Relaxed structures: I4/m Nb5Te4(110) on Fm-3m Cu(110)

3 cells of Nb5Te4(110) on 9 of Cu(110), with [1-11] along [1-10]; the film is strained by +1.1% and −0.8% in the plane and +0.1% along its normal. The learned potential PET-MAD placed the film on the substrate, for up to three pairs of terminations. DFT then relaxed up to 6 Å on each side of the interface, with the rest of the substrate held and the rest of the film rigid, and the same atoms of each slab alone.

The interface (90 Cu, 30 Nb and 24 Te atoms), relaxed in r2SCAN+rVV10:
144
Lattice="-7.5718 0 0 -2.5239 -10.7081 0 0 0 38.4" pbc="T T F"
Cu -8.83 -8.925 6.559
Cu -6.306 -8.925 6.559
Cu -3.782 -8.925 6.559
Cu -8.83 -5.356 6.559
Cu -6.306 -5.356 6.559
Cu -3.782 -5.356 6.559
Cu -6.306 -1.787 6.559
Cu -3.782 -1.787 6.559
Cu -1.258 -1.787 6.559
Cu -7.568 -7.141 7.694
Cu -5.044 -7.141 7.694
Cu -2.52 -7.141 7.694
Cu -7.568 -3.571 7.694
Cu -5.044 -3.571 7.694
Cu -2.52 -3.571 7.694
Cu -7.568 -0.002 7.694
Cu -5.044 -0.002 7.694
Cu -2.52 -0.002 7.694
Cu -8.829 -8.923 8.992
Cu -6.305 -8.923 8.992
Cu -3.781 -8.923 8.992
Cu -8.829 -5.354 8.992
Cu -6.305 -5.354 8.992
Cu -3.781 -5.354 8.992
Cu -6.305 -1.784 8.992
Cu -3.781 -1.784 8.992
Cu -1.257 -1.784 8.992
Cu -7.57 -7.139 10.227
Cu -5.046 -7.139 10.227
Cu -2.523 -7.139 10.227
Cu -7.57 -3.57 10.227
Cu -5.046 -3.57 10.227
Cu -2.523 -3.57 10.227
Cu -7.57 0 10.227
Cu -5.046 0 10.227
Cu -2.523 0 10.227
Cu -8.834 -8.924 11.465
Cu -6.31 -8.924 11.465
Cu -3.786 -8.924 11.465
Cu -6.31 -5.354 11.465
Cu -3.786 -5.354 11.465
Cu -1.262 -5.354 11.465
Cu -6.31 -1.785 11.465
Cu -3.786 -1.785 11.465
Cu -1.262 -1.785 11.465
Cu -7.58 -10.706 12.739
Cu -5.048 -10.707 12.704
Cu -7.576 -7.146 12.746
Cu -5.05 -7.137 12.705
Cu -2.518 -7.145 12.738
Cu -7.572 -3.57 12.744
Cu -5.056 -3.565 12.721
Cu -2.52 -3.572 12.722
Cu -7.57 0 12.748
Cu -3.781 -5.359 13.948
Cu -8.836 -8.931 14.027
Cu -6.325 -8.928 13.973
Cu -3.777 -8.925 13.959
Cu -8.824 -5.359 13.999
Cu -6.322 -5.359 13.984
Cu -6.32 -1.782 14.01
Cu -3.794 -1.789 13.957
Cu -1.255 -1.783 13.977
Cu -5.06 -7.151 15.16
Cu -5.057 -3.585 15.205
Cu -2.519 -3.575 15.202
Cu -2.536 -0.003 15.155
Cu -2.524 -10.706 15.306
Cu -7.573 -7.148 15.293
Cu -2.504 -7.139 15.258
Cu -7.572 -3.564 15.283
Cu -5.055 -0.013 15.268
Cu -3.8 -5.37 16.44
Cu -6.347 -8.94 16.526
Cu -3.751 -8.9 16.466
Cu -1.27 -5.359 16.546
Cu -6.389 -5.331 16.538
Cu -3.787 -1.82 16.466
Cu -1.219 -1.817 16.511
Cu -8.81 -8.94 16.624
Cu -6.295 -1.793 16.587
Cu -4.917 -10.693 17.486
Cu -5.148 -7.081 17.518
Cu -5.126 -3.596 17.642
Cu -2.512 -3.596 17.607
Cu -2.572 -7.159 17.728
Cu -7.642 -7.115 17.836
Cu -7.473 -0.066 17.827
Cu -4.97 -0.047 17.769
Cu -7.585 -3.569 17.87
Te -3.891 -4.214 19.687
Te -3.169 -0.673 19.694
Te -4.737 -7.793 19.775
Nb -6.442 -5.443 19.862
Nb -5.697 -1.913 19.875
Nb -7.32 -9.027 19.958
Te -9.801 -10.336 20.45
Te -8.902 -6.742 20.378
Te -8.102 -3.196 20.452
Nb -4.694 -9.743 21.718
Nb -3.764 -6.081 21.716
Nb -2.98 -2.561 21.713
Nb -6.444 -7.34 22.145
Nb -5.613 -3.8 22.135
Nb -4.791 -0.245 22.149
Nb -9.048 -8.598 22.622
Nb -8.234 -5.053 22.629
Nb -7.406 -1.486 22.643
Te -3.963 -7.977 23.797
Te -3.11 -4.402 23.849
Te -2.28 -0.846 23.846
Nb -6.397 -9.274 24.378
Nb -5.555 -5.704 24.378
Nb -4.714 -2.135 24.378
Te -8.913 -10.545 24.668
Te -8.072 -6.975 24.668
Te -7.231 -3.406 24.668
Te -5.24 -9.523 26.893
Te -4.399 -5.953 26.893
Te -3.557 -2.384 26.893
Nb -6.913 -7.216 27.18
Nb -6.072 -3.646 27.18
Nb -5.231 -0.077 27.18
Te -9.382 -8.515 27.697
Te -8.541 -4.946 27.697
Te -7.7 -1.377 27.697
Nb -4.248 -7.868 28.991
Nb -3.406 -4.299 28.991
Nb -2.565 -0.729 28.991
Nb -6.939 -9.098 29.314
Nb -6.098 -5.528 29.314
Nb -5.256 -1.959 29.314
Nb -9.572 -10.351 29.85
Nb -8.731 -6.782 29.85
Nb -7.89 -3.212 29.85
Te -4.368 -9.724 31.209
Te -3.527 -6.154 31.209
Te -2.686 -2.585 31.209
Nb -6.011 -7.441 31.256
Nb -5.169 -3.871 31.256
Nb -4.328 -0.302 31.256
Te -8.432 -8.746 31.954
Te -7.59 -5.177 31.954
Te -6.749 -1.608 31.954

The strained slab of I4/m Nb5Te4(110) alone (30 Nb and 24 Te atoms), relaxed in r2SCAN+rVV10:
54
Lattice="-7.5718 0 0 -2.5239 -10.7081 0 0 0 25.6" pbc="T T F"
Te -5.074 -7.701 6.573
Te -4.234 -4.132 6.574
Te -3.393 -0.562 6.574
Te -9.979 -10.284 7.226
Te -9.141 -6.714 7.223
Te -8.299 -3.146 7.225
Nb -7.522 -8.985 7.306
Nb -6.682 -5.419 7.306
Nb -5.84 -1.85 7.307
Nb -4.736 -9.68 8.651
Nb -3.895 -6.113 8.651
Nb -3.054 -2.544 8.651
Nb -6.427 -7.386 9.256
Nb -5.587 -3.818 9.256
Nb -4.745 -0.246 9.256
Nb -9.06 -8.624 9.475
Nb -8.22 -5.057 9.475
Nb -7.378 -1.487 9.476
Te -3.969 -7.978 10.8
Te -3.128 -4.409 10.8
Te -2.287 -0.839 10.799
Nb -6.432 -9.266 11.398
Nb -5.591 -5.696 11.398
Nb -4.749 -2.127 11.398
Te -8.949 -10.537 11.688
Te -8.107 -6.967 11.688
Te -7.266 -3.398 11.688
Te -5.275 -9.515 13.914
Te -4.434 -5.946 13.914
Te -3.593 -2.376 13.914
Nb -6.949 -7.208 14.201
Nb -6.107 -3.639 14.201
Nb -5.266 -0.069 14.201
Te -9.418 -8.508 14.717
Te -8.577 -4.938 14.717
Te -7.735 -1.369 14.717
Nb -4.283 -7.86 16.012
Nb -3.442 -4.291 16.012
Nb -2.6 -0.722 16.012
Nb -6.975 -9.09 16.334
Nb -6.133 -5.52 16.334
Nb -5.292 -1.951 16.334
Nb -9.608 -10.344 16.871
Nb -8.766 -6.774 16.871
Nb -7.925 -3.205 16.871
Te -4.404 -9.716 18.229
Te -3.562 -6.146 18.229
Te -2.721 -2.577 18.229
Nb -6.046 -7.433 18.276
Nb -5.205 -3.864 18.276
Nb -4.364 -0.294 18.276
Te -8.467 -8.739 18.974
Te -7.626 -5.169 18.974
Te -6.784 -1.6 18.974
